Relaxed structures from a DFT study of the aqueous equilibrium [Co(C2H8N2)(H2O)4]²⁺ + C2H8N2 ⇌ [Co(C2H8N2)2(H2O)2]²⁺ + 2 H2O; ligand, in any protonation state: ethylenediamine

They can include metastable forms and fragments. Learned potentials proposed many of the starting structures.

A dissolved species (4 C, 1 Co, 20 H, 4 N and 2 O atoms, charge +2, quartet), relaxed in B3LYP-D4 in a continuum of water:
31
pbc="F F F"
Co -0.403 0.279 0.192
N -1.265 -1.445 1.162
C -1.453 -2.502 0.146
C -0.252 -2.524 -0.79
N -0.063 -1.181 -1.374
H -0.625 -1.773 1.89
H -2.148 -1.243 1.634
H -1.596 -3.495 0.601
H -2.364 -2.262 -0.426
H 0.657 -2.776 -0.222
H -0.39 -3.298 -1.563
H -0.739 -1.029 -2.128
H 0.862 -1.101 -1.801
N 0.445 1.991 -0.812
C 1.779 2.249 -0.229
C 2.492 0.924 0.008
N 1.646 0.057 0.853
H -0.137 2.829 -0.754
H 0.536 1.78 -1.809
H 1.634 2.77 0.73
H 2.394 2.899 -0.873
H 2.649 0.41 -0.953
H 3.482 1.104 0.457
H 1.977 -0.909 0.818
H 1.716 0.346 1.832
O -0.839 1.528 1.947
O -2.439 0.73 -0.515
H -2.533 1.512 -1.081
H -0.371 2.376 2.002
H -1.779 1.746 2.056
H -2.875 0.01 -0.998

A dissolved species (4 C, 1 Co, 18 H, 4 N and 1 O atoms, charge +2, quartet), relaxed in B3LYP-D4 in a continuum of water:
28
pbc="F F F"
Co -0.267 -0.303 -0.329
N 0.696 1.176 -1.629
C 2.122 1.216 -1.248
C 2.614 -0.212 -1.059
N 1.734 -0.896 -0.086
H 0.278 2.105 -1.549
H 0.609 0.91 -2.613
H 2.205 1.768 -0.299
H 2.742 1.736 -1.996
H 2.548 -0.758 -2.013
H 3.666 -0.221 -0.734
H 2.007 -0.647 0.87
H 1.843 -1.911 -0.15
N -0.914 1.248 0.964
C -1.383 0.607 2.214
C -2.16 -0.658 1.87
N -1.314 -1.545 1.038
H -1.685 1.753 0.516
H -0.195 1.948 1.159
H -0.497 0.349 2.814
H -2.011 1.286 2.813
H -2.494 -1.159 2.792
H -3.055 -0.398 1.283
H -1.881 -2.272 0.597
H -0.638 -2.037 1.63
O -1.216 -1.044 -2.047
H -2.061 -1.51 -1.939
H -1.292 -0.532 -2.869

A dissolved species (4 C, 1 Co, 22 H, 4 N and 3 O atoms, charge +2, quartet), relaxed in B3LYP-D4 in a continuum of water:
34
pbc="F F F"
Co 0.265 0.162 -0.812
N -1.3 -1.323 -0.679
C -1.758 -1.931 0.594
C -2.757 -1.075 1.361
N -2.173 0.154 1.924
H -2.115 -0.964 -1.185
H -0.942 -2.075 -1.274
H -2.247 -2.897 0.389
H -0.877 -2.142 1.22
H -3.197 -1.709 2.15
H -3.58 -0.784 0.687
H -2.895 0.683 2.417
H -1.472 -0.085 2.63
N 1.271 -0.193 1.055
C 2.622 0.399 0.972
C 2.527 1.757 0.289
N 1.865 1.597 -1.022
H 0.746 0.247 1.815
H 1.328 -1.186 1.292
H 3.091 0.503 1.963
H 3.253 -0.277 0.373
H 1.911 2.435 0.9
H 3.529 2.207 0.196
H 2.535 1.256 -1.716
H 1.534 2.5 -1.367
O -0.59 0.607 -2.79
O 1.565 -1.228 -1.905
O -1.006 1.647 0.091
H 2.352 -1.541 -1.432
H -1.506 1.113 0.825
H -0.018 1.134 -3.371
H 1.168 -2.021 -2.3
H -1.694 1.943 -0.524
H -1.434 1.086 -2.766

A dissolved species (4 C, 1 Co, 20 H, 4 N and 2 O atoms, charge +2, quartet), relaxed in B3LYP-D4 in a continuum of water:
31
pbc="F F F"
Co -0.433 0.308 0.139
N -1.331 -1.389 1.121
C -1.489 -2.469 0.124
C -0.258 -2.517 -0.77
N -0.045 -1.189 -1.38
H -0.719 -1.702 1.879
H -2.23 -1.172 1.556
H -1.65 -3.45 0.599
H -2.38 -2.242 -0.482
H 0.631 -2.758 -0.167
H -0.373 -3.309 -1.528
H -0.692 -1.056 -2.162
H 0.894 -1.121 -1.775
N 0.469 2.005 -0.842
C 1.784 2.254 -0.215
C 2.475 0.924 0.054
N 1.592 0.072 0.876
H -0.11 2.847 -0.801
H 0.592 1.795 -1.836
H 1.612 2.781 0.736
H 2.427 2.894 -0.841
H 2.66 0.401 -0.897
H 3.452 1.096 0.536
H 1.911 -0.899 0.858
H 1.634 0.366 1.855
O -0.965 1.694 1.765
O -2.432 0.746 -0.669
H -2.518 1.568 -1.177
H -1.482 1.321 2.496
H -0.216 2.145 2.186
H -2.811 0.055 -1.236

A dissolved species (4 C, 1 Co, 20 H, 4 N and 2 O atoms, charge +2, doublet), relaxed in B3LYP-D4 in a continuum of water:
31
pbc="F F F"
Co -0.019 0.001 0.011
N 1.491 1.274 -0.277
C 2.627 0.546 -0.895
C 2.05 -0.437 -1.897
N 0.995 -1.217 -1.205
H 1.177 2.02 -0.905
H 1.795 1.741 0.581
H 3.342 1.232 -1.373
H 3.155 0.004 -0.095
H 2.834 -1.089 -2.315
H 1.577 0.105 -2.73
H 0.401 -1.694 -1.888
H 1.426 -1.959 -0.645
N -1.032 1.218 1.227
C -2.082 0.434 1.923
C -2.663 -0.544 0.918
N -1.53 -1.273 0.296
H -1.467 1.962 0.674
H -0.433 1.69 1.909
H -1.603 -0.113 2.749
H -2.863 1.082 2.348
H -3.38 -1.23 1.394
H -3.19 0.002 0.121
H -1.834 -1.73 -0.567
H -1.222 -2.026 0.919
O 1.137 -0.832 1.912
O -1.169 0.835 -1.894
H 2.029 -1.136 1.683
H 0.714 -1.606 2.317
H -0.552 1.123 -2.585
H -1.711 1.618 -1.711

A dissolved species (4 C, 1 Co, 18 H, 4 N and 1 O atoms, charge +2, doublet), relaxed in B3LYP-D4 in a continuum of water:
28
pbc="F F F"
Co 0.098 -0.027 0.167
N -1.502 -0.15 1.344
C -1.737 1.162 1.999
C -1.388 2.244 0.992
N -0.038 1.932 0.461
H -1.44 -0.891 2.047
H -2.305 -0.392 0.754
H -1.067 1.228 2.87
H -2.774 1.261 2.353
H -2.095 2.222 0.149
H -1.426 3.245 1.448
H 0.675 2.22 1.14
H 0.149 2.477 -0.385
N 0.322 -1.997 0
C 1.685 -2.297 -0.507
C 2.04 -1.224 -1.519
N 1.782 0.09 -0.878
H 0.147 -2.507 0.87
H -0.379 -2.336 -0.667
H 2.379 -2.255 0.347
H 1.743 -3.303 -0.949
H 1.388 -1.302 -2.402
H 3.085 -1.316 -1.854
H 2.554 0.323 -0.245
H 1.766 0.834 -1.581
O -1.226 0.013 -1.671
H -0.738 -0.11 -2.501
H -1.697 0.853 -1.784

A dissolved species (4 C, 1 Co, 16 H and 4 N atoms, charge +2, doublet), relaxed in B3LYP-D4 in a continuum of water:
25
pbc="F F F"
Co 0 0 0
N 1.888 -0.542 0.217
C 2.224 -1.582 -0.79
C 1.014 -2.488 -0.919
N -0.17 -1.614 -1.127
H 2.545 0.242 0.158
H 2.003 -0.926 1.163
H 2.422 -1.072 -1.745
H 3.124 -2.145 -0.504
H 1.134 -3.209 -1.742
H 0.857 -3.05 0.014
H -1.035 -2.135 -0.962
H -0.211 -1.315 -2.109
N -1.888 0.542 -0.217
C -2.224 1.582 0.791
C -1.014 2.488 0.919
N 0.17 1.614 1.127
H -2.002 0.925 -1.162
H -2.545 -0.242 -0.157
H -3.124 2.145 0.505
H -2.421 1.072 1.746
H -1.134 3.209 1.741
H -0.857 3.049 -0.015
H 0.212 1.316 2.108
H 1.035 2.135 0.961

A dissolved species (4 C, 1 Co, 18 H, 4 N and 1 O atoms, charge +2, doublet), relaxed in B3LYP-D4 in a continuum of water:
28
pbc="F F F"
Co 0.135 -0.067 -0.117
N -1.035 -1.591 -0.615
C -1.977 -1.149 -1.673
C -1.2 -0.262 -2.629
N -0.495 0.76 -1.814
H -0.453 -2.358 -0.969
H -1.548 -1.978 0.182
H -2.432 -2.003 -2.197
H -2.782 -0.575 -1.189
H -0.439 -0.855 -3.159
H -1.861 0.199 -3.378
H 0.249 1.199 -2.363
H -1.142 1.515 -1.567
N 0.86 -0.954 1.51
C 2.103 -0.26 1.936
C 1.906 1.224 1.685
N 1.438 1.376 0.284
H 0.153 -0.885 2.249
H 1.037 -1.955 1.39
H 2.93 -0.641 1.319
H 2.339 -0.461 2.992
H 2.832 1.789 1.869
H 1.121 1.622 2.346
H 1.052 2.312 0.136
H 2.235 1.298 -0.356
O -1.491 1.004 1.043
H -2.309 0.49 1.132
H -1.226 1.202 1.955

A dissolved species with 12 outer waters (4 C, 1 Co, 44 H, 4 N and 14 O atoms, charge +2, quartet), relaxed in B3LYP-D4 in a continuum of water:
67
pbc="F F F"
Co 0.459 0.417 -0.987
N -0.036 -1.427 0.01
C -0.079 -2.521 -0.978
C 1.009 -2.316 -2.025
N 0.87 -0.97 -2.614
H 0.691 -1.598 0.711
H -0.916 -1.373 0.522
H 0.034 -3.511 -0.507
H -1.064 -2.498 -1.466
H 2.001 -2.384 -1.552
H 0.948 -3.112 -2.786
H 0.077 -0.959 -3.262
H 1.701 -0.729 -3.158
N 1.023 2.256 -1.982
C 2.355 2.66 -1.491
C 3.247 1.43 -1.379
N 2.596 0.429 -0.513
H 0.347 3.007 -1.837
H 1.057 2.096 -2.991
H 2.226 3.116 -0.498
H 2.829 3.411 -2.145
H 3.385 0.981 -2.374
H 4.242 1.721 -1.004
H 3.036 -0.485 -0.626
H 2.718 0.681 0.47
O 0.02 1.589 0.808
O -1.639 0.627 -1.572
H -1.904 1.558 -1.797
H -0.63 1.135 1.409
H 0.82 1.691 1.376
H -1.856 0.07 -2.366
O -2.29 3.208 -2.049
H -3.239 3.388 -1.971
H -1.878 3.609 -1.242
O -3.457 -2.903 0.072
H -2.63 -3.251 0.437
H -3.408 -1.926 0.219
O -1.703 0.382 2.511
H -2.403 0.183 1.847
H -1.323 -0.492 2.783
O 1.984 -1.268 2.401
H 2.728 -1.679 2.895
H 2.072 -0.298 2.535
O -0.927 4.067 0.148
H -0.589 3.189 0.455
H -1.461 4.407 0.882
O -0.185 1.845 4.363
H -0.855 1.466 3.754
H -0.468 2.759 4.514
O -3.469 -3.128 -2.666
H -3.045 -3.969 -2.896
H -3.442 -3.088 -1.677
O 1.962 1.514 2.714
H 2.717 2.096 2.884
H 1.29 1.712 3.414
O -0.476 -1.91 3.368
H 0.443 -1.733 3.036
H -0.764 -2.704 2.892
O -3.333 -0.18 0.384
H -2.75 0.146 -0.352
H -4.19 0.255 0.259
O -2.105 -0.996 -3.674
H -2.657 -0.624 -4.377
H -2.605 -1.784 -3.336
O 4.032 -2.563 3.764
H 4.918 -2.207 3.588
H 3.938 -2.51 4.728

A dissolved species with 12 outer waters (4 C, 1 Co, 44 H, 4 N and 14 O atoms, charge +2, doublet), relaxed in B3LYP-D4 in a continuum of water:
67
pbc="F F F"
Co 0.12 -0.356 -0.263
N 1.807 0.704 -0.364
C 2.945 -0.231 -0.511
C 2.518 -1.323 -1.478
N 1.2 -1.842 -1.04
H 1.753 1.308 -1.189
H 1.958 1.341 0.425
H 3.852 0.281 -0.868
H 3.163 -0.661 0.477
H 3.273 -2.122 -1.536
H 2.394 -0.899 -2.485
H 0.714 -2.273 -1.832
H 1.313 -2.579 -0.34
N -0.983 1.107 0.521
C -2.243 0.53 1.042
C -2.71 -0.529 0.058
N -1.565 -1.431 -0.215
H -1.194 1.795 -0.205
H -0.498 1.618 1.26
H -2.029 0.072 2.019
H -3.016 1.302 1.189
H -3.581 -1.078 0.446
H -3 -0.055 -0.891
H -1.721 -1.947 -1.084
H -1.494 -2.137 0.521
O 0.668 -0.975 1.985
O -0.483 0.344 -2.466
H 1.469 -1.546 2.02
H -0.053 -1.564 2.302
H 0.221 0.967 -2.745
H -1.298 0.896 -2.48
O -1.183 -2.879 2.762
H -0.975 -3.182 3.682
H -2.147 -2.793 2.719
O 1.213 2.508 -2.955
H 0.548 2.913 -3.571
H 2.066 2.559 -3.411
O 0.747 1.294 3.465
H -0.168 1.473 3.728
H 0.709 0.439 2.961
O -2.533 2.19 -2.624
H -3.476 2.015 -2.762
H -2.477 2.843 -1.877
O 0.465 -4.25 1
H -0.218 -3.86 1.594
H 0.368 -5.21 1.091
O 2.658 -2.918 1.989
H 2.903 -3.233 2.871
H 1.956 -3.538 1.677
O 1.782 3.023 1.638
H 1.394 2.46 2.356
H 2.449 3.578 2.066
O 0.599 4.044 -0.662
H 0.997 3.652 0.147
H 0.904 3.49 -1.413
O -2.111 4.053 -0.712
H -1.119 4.065 -0.637
H -2.434 3.867 0.183
O -0.868 3.485 -4.404
H -1.561 3.017 -3.879
H -0.942 3.125 -5.301
O -0.508 -3.714 5.267
H -0.138 -2.993 5.802
H 0.2 -4.377 5.232
O -0.567 -2.137 -3.619
H -0.592 -1.219 -3.255
H -1.44 -2.506 -3.419
